Relaxed surfaces of Ga4V2O9 (C2/m)

Miller indices refer to the conventional cell with roughly a = 12.3 Å, b = 9.1 Å, c = 5.8 Å, beta = 103.7°. A slab's termination, or an adsorbate's site, needn't be the most stable one. Unless it was free, the lattice is the bulk crystal's, which may come from another functional.

A (100) slab with H2O added as an adsorbate (32 Ga, 2 H, 73 O and 16 V atoms), relaxed in r2SCAN+U with the first 36 atoms held:
123
Lattice="9.2083 0 0 0 11.7144 0 0 0 24.7247" pbc="T T F"
O 1.488 1.2 6.121
O 4.597 1.21 6.096
O 7.707 1.198 6.121
O 1.497 4.516 6.14
O 4.606 4.486 6.125
O 7.716 4.514 6.139
O 1.494 7.058 6.122
O 4.604 7.067 6.095
O 7.714 7.055 6.12
O 4.605 10.343 6.125
O 1.492 10.374 6.138
O 7.712 10.371 6.14
Ga 0.002 5.791 6.388
V 3.061 5.784 6.36
V 6.15 5.782 6.359
V 3.056 11.641 6.359
V 6.145 11.639 6.361
Ga 9.204 11.648 6.388
Ga 4.602 2.841 6.953
Ga 1.505 2.852 6.97
Ga 7.698 2.852 6.971
Ga 1.507 8.711 6.97
Ga 4.603 8.698 6.953
Ga 7.7 8.708 6.97
O 3.06 2.831 8.013
O 6.144 2.829 8.013
O 3.061 8.689 8.012
O 6.145 8.686 8.013
O 9.206 2.848 8.054
O -0.001 8.705 8.054
O 0.003 5.819 8.283
O 3.065 5.809 8.266
O 6.15 5.808 8.264
O 3.056 11.667 8.264
O 6.14 11.664 8.266
O 9.201 11.677 8.283
Ga 1.524 5.778 9.3
Ga 4.609 5.763 9.285
Ga 7.69 5.777 9.299
Ga 1.515 11.636 9.3
Ga 4.596 11.62 9.287
Ga 7.681 11.636 9.303
V 3.068 2.893 9.98
V 6.125 2.886 9.97
Ga 9.201 2.96 9.995
V 3.077 8.74 9.975
V 6.135 8.742 9.976
Ga 0.003 8.806 9.988
O 4.608 4.148 10.102
O 1.52 4.155 10.121
O 7.682 4.157 10.122
O 1.52 10.014 10.128
O 4.6 10.005 10.11
O 7.687 10.013 10.129
O 4.591 1.501 10.197
O 1.493 1.55 10.196
O 7.699 1.552 10.195
O 1.507 7.403 10.2
O 4.606 7.355 10.2
O 7.711 7.406 10.193
O 3.085 2.694 12.038
O 6.097 2.687 12.021
O 9.196 2.75 12.036
O 3.102 8.535 12.028
O 6.114 8.548 12.027
O 0.005 8.595 12.023
O 0.007 0.094 12.123
O 3.089 0.082 12.11
O 6.125 0.09 12.091
O 0.011 5.931 12.14
O 3.087 5.924 12.128
O 6.127 5.941 12.088
Ga 4.597 1.298 12.221
V 1.516 1.36 12.234
V 7.672 1.362 12.248
Ga 4.605 7.134 12.23
V 7.693 7.202 12.243
V 1.526 7.195 12.257
Ga 6.125 4.317 12.902
Ga 0.007 10.187 12.934
Ga 3.09 10.163 12.913
Ga 6.13 10.18 12.915
Ga 0.039 4.324 13.016
Ga 3.033 4.313 12.994
O 4.61 4.237 13.944
O 4.609 10.141 13.942
O 7.648 4.307 13.96
O 1.552 10.14 13.961
O 7.67 10.162 13.956
O 1.542 4.263 14.059
O 1.541 1.392 14.209
O 4.602 1.401 14.165
O 7.648 1.416 14.209
O 1.547 7.261 14.223
O 4.628 7.251 14.162
O 7.688 7.301 14.196
Ga 3.091 1.239 15.18
Ga 3.114 7.21 15.236
Ga 6.141 7.293 15.231
Ga 6.104 1.421 15.265
Ga 9.197 1.402 15.258
Ga 0.005 7.253 15.281
Ga 4.715 4.426 15.804
Ga 4.615 10.134 15.839
V 7.693 4.346 15.863
V 1.539 10.129 15.865
V 7.67 10.202 15.861
O 3.181 5.526 16.023
O 9.158 3.03 16.081
O 6.081 3.083 16.115
O 6.148 5.657 16.092
O 3.124 8.856 16.097
O 6.117 8.924 16.109
O 9.207 8.894 16.131
O 3.111 11.381 16.117
O 0.008 11.471 16.089
O 6.088 11.465 16.084
O 3.176 2.846 16.229
V 1.52 4.314 16.177
O 9.152 5.653 16.157
H 3.078 2.727 17.19
O 1.753 4.093 18.002
H 1.12 4.485 18.609

A (100) slab with H2O added as an adsorbate (32 Ga, 2 H, 73 O and 16 V atoms), relaxed in r2SCAN+U with the first 36 atoms held:
123
Lattice="9.2083 0 0 0 11.7144 0 0 0 24.7247" pbc="T T F"
O 1.488 1.2 6.121
O 4.597 1.21 6.096
O 7.707 1.198 6.121
O 1.497 4.516 6.14
O 4.606 4.486 6.125
O 7.716 4.514 6.139
O 1.494 7.058 6.122
O 4.604 7.067 6.095
O 7.714 7.055 6.12
O 4.605 10.343 6.125
O 1.492 10.374 6.138
O 7.712 10.371 6.14
Ga 0.002 5.791 6.388
V 3.061 5.784 6.36
V 6.15 5.782 6.359
V 3.056 11.641 6.359
V 6.145 11.639 6.361
Ga 9.204 11.648 6.388
Ga 4.602 2.841 6.953
Ga 1.505 2.852 6.97
Ga 7.698 2.852 6.971
Ga 1.507 8.711 6.97
Ga 4.603 8.698 6.953
Ga 7.7 8.708 6.97
O 3.06 2.831 8.013
O 6.144 2.829 8.013
O 3.061 8.689 8.012
O 6.145 8.686 8.013
O 9.206 2.848 8.054
O -0.001 8.705 8.054
O 0.003 5.819 8.283
O 3.065 5.809 8.266
O 6.15 5.808 8.264
O 3.056 11.667 8.264
O 6.14 11.664 8.266
O 9.201 11.677 8.283
Ga 1.524 5.779 9.3
Ga 4.609 5.764 9.286
Ga 7.69 5.777 9.299
Ga 1.515 11.636 9.301
Ga 4.596 11.62 9.287
Ga 7.681 11.635 9.303
V 3.066 2.893 9.98
V 6.124 2.887 9.97
Ga 9.201 2.959 9.993
V 3.079 8.741 9.975
V 6.136 8.741 9.977
Ga 0.003 8.806 9.988
O 4.607 4.149 10.103
O 1.519 4.156 10.121
O 7.683 4.158 10.124
O 1.52 10.014 10.128
O 4.6 10.005 10.109
O 7.687 10.011 10.128
O 4.588 1.502 10.196
O 1.492 1.551 10.197
O 7.698 1.553 10.192
O 1.508 7.404 10.2
O 4.607 7.354 10.203
O 7.713 7.404 10.195
O 3.08 2.697 12.04
O 6.094 2.687 12.019
O 9.195 2.749 12.034
O 3.105 8.537 12.028
O 6.115 8.548 12.027
O 0.004 8.594 12.025
O 0.006 0.094 12.117
O 3.084 0.082 12.107
O 6.125 0.086 12.08
O 0.024 5.932 12.149
O 3.09 5.924 12.128
O 6.133 5.941 12.091
Ga 4.597 1.293 12.217
V 1.512 1.359 12.239
V 7.669 1.359 12.245
Ga 4.608 7.137 12.236
V 7.693 7.202 12.245
V 1.533 7.199 12.256
Ga 6.123 4.315 12.905
Ga 0.006 10.19 12.934
Ga 3.089 10.166 12.915
Ga 6.13 10.18 12.915
Ga 0.034 4.321 13.008
Ga 3.04 4.314 12.992
O 4.61 4.255 13.946
O 4.61 10.143 13.94
O 7.65 4.301 13.955
O 1.55 10.147 13.96
O 7.67 10.161 13.956
O 1.541 4.251 14.06
O 1.528 1.407 14.216
O 4.603 1.394 14.15
O 7.644 1.41 14.2
O 1.569 7.274 14.219
O 4.637 7.256 14.167
O 7.691 7.299 14.2
Ga 3.094 1.271 15.177
Ga 6.146 7.287 15.243
Ga 6.1 1.421 15.258
Ga 9.182 1.414 15.266
Ga 3.129 7.229 15.252
Ga 0.021 7.285 15.262
Ga 4.688 4.405 15.816
Ga 4.616 10.15 15.838
V 7.673 4.336 15.858
V 1.544 10.154 15.866
V 7.669 10.206 15.861
O 3.234 2.901 16.149
O 9.095 3.024 16.125
O 6.08 3.076 16.099
V 1.482 4.391 16.108
O 3.194 5.573 16.075
O 6.152 5.641 16.094
O 9.196 5.663 16.109
O 0.005 8.907 16.129
O 3.127 8.882 16.099
O 6.12 8.925 16.109
O 3.11 11.405 16.106
O 0.003 11.482 16.094
O 6.087 11.467 16.081
H 2.89 2.938 17.09
O 1.777 3.869 17.907
H 1.027 3.423 18.312

A (100) slab with H2O added as an adsorbate (32 Ga, 2 H, 73 O and 16 V atoms), relaxed in r2SCAN+U with the first 36 atoms held:
123
Lattice="9.2083 0 0 0 11.7144 0 0 0 24.7247" pbc="T T F"
O 1.488 1.2 6.121
O 4.597 1.21 6.096
O 7.707 1.198 6.121
O 1.497 4.516 6.14
O 4.606 4.486 6.125
O 7.716 4.514 6.139
O 1.494 7.058 6.122
O 4.604 7.067 6.095
O 7.714 7.055 6.12
O 4.605 10.343 6.125
O 1.492 10.374 6.138
O 7.712 10.371 6.14
Ga 0.002 5.791 6.388
V 3.061 5.784 6.36
V 6.15 5.782 6.359
V 3.056 11.641 6.359
V 6.145 11.639 6.361
Ga 9.204 11.648 6.388
Ga 4.602 2.841 6.953
Ga 1.505 2.852 6.97
Ga 7.698 2.852 6.971
Ga 1.507 8.711 6.97
Ga 4.603 8.698 6.953
Ga 7.7 8.708 6.97
O 3.06 2.831 8.013
O 6.144 2.829 8.013
O 3.061 8.689 8.012
O 6.145 8.686 8.013
O 9.206 2.848 8.054
O -0.001 8.705 8.054
O 0.003 5.819 8.283
O 3.065 5.809 8.266
O 6.15 5.808 8.264
O 3.056 11.667 8.264
O 6.14 11.664 8.266
O 9.201 11.677 8.283
Ga 1.524 5.778 9.301
Ga 4.608 5.764 9.287
Ga 7.69 5.776 9.3
Ga 1.515 11.637 9.301
Ga 4.597 11.623 9.289
Ga 7.681 11.635 9.303
V 3.076 2.889 9.977
V 6.133 2.886 9.973
Ga 0.001 2.954 9.99
V 3.072 8.743 9.974
V 6.129 8.742 9.974
Ga 9.206 8.807 9.985
O 4.606 4.149 10.106
O 1.521 4.157 10.126
O 7.687 4.155 10.126
O 1.516 10.015 10.127
O 4.6 10.006 10.107
O 7.685 10.013 10.129
O 4.603 1.503 10.2
O 1.503 1.553 10.195
O 7.707 1.551 10.195
O 1.502 7.407 10.196
O 4.598 7.357 10.199
O 7.703 7.407 10.192
O 0.006 2.746 12.033
O 3.099 2.693 12.033
O 6.11 2.688 12.027
O 3.096 8.546 12.028
O 6.105 8.544 12.026
O 9.206 8.595 12.021
O 0.01 0.094 12.117
O 3.095 0.085 12.093
O 6.134 0.083 12.092
O 3.065 5.935 12.108
O 6.107 5.941 12.088
O 9.194 5.942 12.127
Ga 4.613 1.292 12.235
V 1.535 1.357 12.247
V 7.688 1.358 12.247
Ga 4.59 7.142 12.233
V 7.674 7.206 12.243
V 1.519 7.208 12.25
Ga 3.053 4.314 12.949
Ga 6.116 4.322 12.911
Ga 0.004 10.189 12.929
Ga 3.088 10.178 12.916
Ga 6.129 10.175 12.916
Ga 0.007 4.332 12.97
O 4.597 4.27 13.936
O 4.608 10.134 13.938
O 1.534 4.295 14.008
O 7.649 4.29 13.957
O 1.547 10.145 13.954
O 7.67 10.149 13.955
O 1.572 1.405 14.209
O 4.631 1.388 14.168
O 7.684 1.405 14.209
O 4.58 7.248 14.165
O 1.517 7.27 14.214
O 7.638 7.278 14.201
Ga 3.074 7.24 15.244
Ga 6.088 7.243 15.247
Ga 0.025 1.393 15.256
Ga 3.126 1.38 15.251
Ga 6.136 1.387 15.255
Ga 9.176 7.258 15.264
Ga 4.613 4.298 15.819
Ga 4.606 10.157 15.832
V 7.66 4.325 15.86
V 1.546 10.169 15.857
V 7.665 10.171 15.858
V 1.528 4.305 15.968
O 0.016 3.026 16.099
O 3.172 3.005 16.149
O 6.125 3.04 16.109
O 3.098 5.58 16.091
O 6.066 5.588 16.085
O 9.139 5.63 16.104
O 3.098 8.889 16.107
O 6.086 8.895 16.102
O 9.193 8.889 16.129
O 3.125 11.432 16.087
O 6.113 11.438 16.089
O 0.019 11.468 16.096
H 2.408 3.561 18.138
O 1.702 4.228 18.13
H 2.135 5.056 18.372

A (100) slab with NH3 added as an adsorbate (32 Ga, 3 H, 1 N, 72 O and 16 V atoms), relaxed in r2SCAN+U with the first 36 atoms held:
124
Lattice="9.2083 0 0 0 11.7144 0 0 0 24.7247" pbc="T T F"
O 1.488 1.2 6.121
O 4.597 1.21 6.096
O 7.707 1.198 6.121
O 1.497 4.516 6.14
O 4.606 4.486 6.125
O 7.716 4.514 6.139
O 1.494 7.058 6.122
O 4.604 7.067 6.095
O 7.714 7.055 6.12
O 4.605 10.343 6.125
O 1.492 10.374 6.138
O 7.712 10.371 6.14
Ga 0.002 5.791 6.388
V 3.061 5.784 6.36
V 6.15 5.782 6.359
V 3.056 11.641 6.359
V 6.145 11.639 6.361
Ga 9.204 11.648 6.388
Ga 4.602 2.841 6.953
Ga 1.505 2.852 6.97
Ga 7.698 2.852 6.971
Ga 1.507 8.711 6.97
Ga 4.603 8.698 6.953
Ga 7.7 8.708 6.97
O 3.06 2.831 8.013
O 6.144 2.829 8.013
O 3.061 8.689 8.012
O 6.145 8.686 8.013
O 9.206 2.848 8.054
O -0.001 8.705 8.054
O 0.003 5.819 8.283
O 3.065 5.809 8.266
O 6.15 5.808 8.264
O 3.056 11.667 8.264
O 6.14 11.664 8.266
O 9.201 11.677 8.283
Ga 1.524 5.779 9.3
Ga 4.609 5.764 9.287
Ga 7.69 5.776 9.301
Ga 1.515 11.637 9.302
Ga 4.597 11.623 9.289
Ga 7.681 11.635 9.303
V 3.071 2.89 9.978
V 6.128 2.886 9.972
Ga 9.206 2.954 9.991
V 3.078 8.744 9.975
V 6.134 8.741 9.974
Ga 0.002 8.806 9.985
O 4.607 4.15 10.107
O 1.521 4.157 10.124
O 7.686 4.155 10.126
O 1.516 10.016 10.129
O 4.6 10.006 10.108
O 7.685 10.011 10.128
O 4.595 1.503 10.2
O 1.498 1.552 10.196
O 7.702 1.551 10.194
O 1.509 7.407 10.196
O 4.605 7.356 10.201
O 7.71 7.406 10.194
O 0.002 2.745 12.032
O 3.091 2.696 12.037
O 6.105 2.685 12.025
O 3.105 8.546 12.028
O 6.113 8.545 12.027
O 0.006 8.593 12.022
O 3.083 0.086 12.095
O 6.122 0.083 12.089
O 9.205 0.093 12.114
O 3.072 5.935 12.114
O 6.117 5.941 12.086
O 9.204 5.94 12.13
Ga 4.601 1.292 12.234
V 1.525 1.358 12.249
V 7.679 1.357 12.246
Ga 4.601 7.143 12.234
V 7.684 7.205 12.244
V 1.53 7.207 12.252
Ga 6.119 4.319 12.904
Ga 0 10.189 12.927
Ga 3.085 10.177 12.916
Ga 6.125 10.176 12.915
Ga 0.017 4.33 12.973
Ga 3.053 4.316 12.964
O 4.605 4.276 13.936
O 4.605 10.135 13.939
O 1.534 4.29 14.021
O 7.653 4.288 13.951
O 1.543 10.148 13.953
O 7.667 10.148 13.954
O 1.541 1.403 14.213
O 4.607 1.386 14.166
O 7.662 1.404 14.207
O 1.536 7.273 14.214
O 4.604 7.253 14.165
O 7.658 7.277 14.206
Ga 3.099 1.388 15.247
Ga 3.096 7.243 15.244
Ga 6.108 7.244 15.249
Ga 6.111 1.388 15.251
Ga 9.204 1.399 15.265
Ga 9.198 7.257 15.265
Ga 4.606 4.304 15.823
V 7.656 4.318 15.848
Ga 4.602 10.162 15.832
V 1.543 10.171 15.854
V 7.663 10.173 15.857
V 1.535 4.313 16.001
O 3.144 3.02 16.122
O 6.102 3.039 16.11
O 9.179 3.016 16.14
O 3.132 5.594 16.096
O 6.091 5.587 16.091
O 9.159 5.63 16.114
O 0.003 8.889 16.133
O 3.111 8.894 16.106
O 6.1 8.897 16.107
O 3.105 11.438 16.089
O 6.094 11.441 16.09
O 9.203 11.469 16.104
N 1.591 4.342 18.182
H 2.182 3.579 18.491
H 2.016 5.212 18.481
H 0.683 4.253 18.617

A (100) slab with NH3 added as an adsorbate (32 Ga, 3 H, 1 N, 72 O and 16 V atoms), relaxed in r2SCAN+U with the first 36 atoms held:
124
Lattice="9.2083 0 0 0 11.7144 0 0 0 24.7247" pbc="T T F"
O 1.488 1.2 6.121
O 4.597 1.21 6.096
O 7.707 1.198 6.121
O 1.497 4.516 6.14
O 4.606 4.486 6.125
O 7.716 4.514 6.139
O 1.494 7.058 6.122
O 4.604 7.067 6.095
O 7.714 7.055 6.12
O 4.605 10.343 6.125
O 1.492 10.374 6.138
O 7.712 10.371 6.14
Ga 0.002 5.791 6.388
V 3.061 5.784 6.36
V 6.15 5.782 6.359
V 3.056 11.641 6.359
V 6.145 11.639 6.361
Ga 9.204 11.648 6.388
Ga 4.602 2.841 6.953
Ga 1.505 2.852 6.97
Ga 7.698 2.852 6.971
Ga 1.507 8.711 6.97
Ga 4.603 8.698 6.953
Ga 7.7 8.708 6.97
O 3.06 2.831 8.013
O 6.144 2.829 8.013
O 3.061 8.689 8.012
O 6.145 8.686 8.013
O 9.206 2.848 8.054
O -0.001 8.705 8.054
O 0.003 5.819 8.283
O 3.065 5.809 8.266
O 6.15 5.808 8.264
O 3.056 11.667 8.264
O 6.14 11.664 8.266
O 9.201 11.677 8.283
Ga 1.524 5.779 9.301
Ga 4.608 5.765 9.287
Ga 7.69 5.775 9.3
Ga 1.515 11.637 9.302
Ga 4.597 11.623 9.289
Ga 7.681 11.635 9.302
V 3.068 2.89 9.979
V 6.125 2.886 9.972
Ga 9.205 2.953 9.99
V 3.079 8.744 9.974
V 6.136 8.742 9.974
Ga 0.002 8.805 9.985
O 1.521 4.156 10.123
O 4.61 4.15 10.106
O 7.687 4.156 10.128
O 1.516 10.016 10.13
O 4.597 10.007 10.108
O 7.685 10.011 10.127
O 4.589 1.503 10.199
O 1.496 1.551 10.197
O 7.699 1.552 10.192
O 1.509 7.408 10.195
O 4.61 7.357 10.2
O 7.711 7.404 10.195
O 0.002 2.744 12.03
O 3.091 2.7 12.038
O 6.103 2.683 12.023
O 3.102 8.544 12.027
O 6.11 8.549 12.027
O 9.205 8.592 12.022
O 3.065 0.088 12.097
O 6.105 0.084 12.088
O 9.188 0.091 12.112
O 0.026 5.939 12.131
O 3.098 5.935 12.108
O 6.143 5.945 12.09
Ga 4.589 1.295 12.233
V 7.673 1.354 12.242
Ga 4.613 7.144 12.234
V 1.534 7.204 12.247
V 7.688 7.207 12.248
V 1.518 1.36 12.252
Ga 6.135 4.316 12.902
Ga 3.073 10.175 12.913
Ga 6.114 10.18 12.915
Ga 9.196 10.189 12.926
Ga 0.036 4.328 12.972
Ga 3.068 4.323 12.961
O 4.622 4.28 13.933
O 7.669 4.288 13.947
O 4.593 10.138 13.937
O 1.551 4.284 14.022
O 1.531 10.149 13.95
O 7.656 10.144 13.955
O 1.51 1.405 14.218
O 4.576 1.389 14.165
O 7.635 1.4 14.202
O 1.572 7.275 14.21
O 4.64 7.257 14.165
O 7.692 7.271 14.211
Ga 3.07 1.392 15.246
Ga 6.083 1.387 15.246
Ga 3.13 7.244 15.243
Ga 9.17 1.397 15.268
Ga 6.141 7.246 15.254
Ga 0.03 7.255 15.262
Ga 4.615 4.314 15.819
V 7.661 4.304 15.844
Ga 4.598 10.166 15.83
V 1.539 10.17 15.852
V 7.659 10.172 15.857
V 1.546 4.32 16.004
O 3.114 3.036 16.112
O 6.074 3.034 16.103
O 0.015 5.619 16.1
O 3.182 5.608 16.106
O 6.135 5.584 16.093
O 0.02 8.884 16.133
O 3.123 8.898 16.103
O 6.113 8.9 16.111
O 3.084 11.443 16.091
O 6.074 11.442 16.086
O 9.179 11.466 16.103
O 9.132 3.008 16.15
N 1.607 4.339 18.183
H 2.105 3.514 18.496
H 2.129 5.157 18.476
H 0.695 4.355 18.622

A (100) slab (32 Ga, 72 O and 16 V atoms), relaxed in r2SCAN+U with the first 36 atoms held:
120
Lattice="9.2083 0 0 0 11.7144 0 0 0 24.7247" pbc="T T F"
O 1.488 1.2 6.121
O 4.597 1.21 6.096
O 7.707 1.198 6.121
O 1.497 4.516 6.14
O 4.606 4.486 6.125
O 7.716 4.514 6.139
O 1.494 7.058 6.122
O 4.604 7.067 6.095
O 7.714 7.055 6.12
O 4.605 10.343 6.125
O 1.492 10.374 6.138
O 7.712 10.371 6.14
Ga 0.002 5.791 6.388
V 3.061 5.784 6.36
V 6.15 5.782 6.359
V 3.056 11.641 6.359
V 6.145 11.639 6.361
Ga 9.204 11.648 6.388
Ga 4.602 2.841 6.953
Ga 1.505 2.852 6.97
Ga 7.698 2.852 6.971
Ga 1.507 8.711 6.97
Ga 4.603 8.698 6.953
Ga 7.7 8.708 6.97
O 3.06 2.831 8.013
O 6.144 2.829 8.013
O 3.061 8.689 8.012
O 6.145 8.686 8.013
O 9.206 2.848 8.054
O -0.001 8.705 8.054
O 0.003 5.819 8.283
O 3.065 5.809 8.266
O 6.15 5.808 8.264
O 3.056 11.667 8.264
O 6.14 11.664 8.266
O 9.201 11.677 8.283
Ga 1.524 5.779 9.302
Ga 4.608 5.766 9.288
Ga 7.691 5.777 9.302
Ga 1.515 11.635 9.301
Ga 4.597 11.623 9.289
Ga 7.681 11.635 9.302
V 3.072 2.886 9.974
V 6.128 2.887 9.975
Ga 9.206 2.949 9.986
V 3.078 8.745 9.975
V 6.134 8.743 9.974
Ga -0.001 8.806 9.986
O 1.521 4.156 10.126
O 4.608 4.151 10.108
O 7.69 4.157 10.129
O 1.515 10.015 10.128
O 4.597 10.007 10.107
O 7.684 10.012 10.127
O 1.499 1.55 10.195
O 4.596 1.503 10.2
O 7.699 1.551 10.193
O 1.506 7.409 10.193
O 4.609 7.359 10.199
O 7.706 7.406 10.195
O 0 2.739 12.023
O 3.098 2.693 12.029
O 6.107 2.689 12.028
O 3.098 8.546 12.028
O 6.106 8.551 12.029
O 9.204 8.596 12.023
O 3.072 0.086 12.097
O 6.113 0.085 12.093
O 9.196 0.091 12.115
O 0.011 5.948 12.115
O 3.094 5.942 12.093
O 6.134 5.944 12.098
Ga 4.596 1.293 12.238
V 7.676 1.353 12.247
Ga 4.609 7.15 12.238
V 1.529 7.21 12.247
V 1.523 1.355 12.251
V 7.681 7.213 12.251
Ga 0.007 4.332 12.935
Ga 3.089 4.323 12.922
Ga 6.132 4.319 12.921
Ga 3.075 10.176 12.921
Ga 6.117 10.18 12.922
Ga 9.199 10.19 12.935
O 4.611 4.28 13.939
O 4.595 10.137 13.94
O 1.548 4.289 13.959
O 7.672 4.292 13.956
O 1.534 10.149 13.957
O 7.658 10.146 13.958
O 1.529 1.411 14.213
O 4.589 1.393 14.17
O 7.653 1.411 14.208
O 1.553 7.268 14.208
O 4.617 7.251 14.17
O 7.678 7.268 14.212
Ga 3.083 1.389 15.255
Ga 6.098 1.388 15.251
Ga 9.192 1.4 15.271
Ga 3.108 7.245 15.251
Ga 6.123 7.247 15.254
Ga 0.014 7.257 15.271
Ga 4.607 4.307 15.835
Ga 4.599 10.164 15.836
V 1.548 4.317 15.864
V 7.667 4.315 15.863
V 1.54 10.172 15.863
V 7.659 10.174 15.864
O 3.104 3.043 16.104
O 6.092 3.041 16.099
O 9.198 3.032 16.127
O 0.015 5.613 16.098
O 3.122 5.584 16.082
O 6.111 5.583 16.085
O 0.009 8.889 16.127
O 3.115 8.898 16.099
O 6.104 8.901 16.104
O 3.095 11.44 16.086
O 6.084 11.441 16.082
O 9.19 11.47 16.098
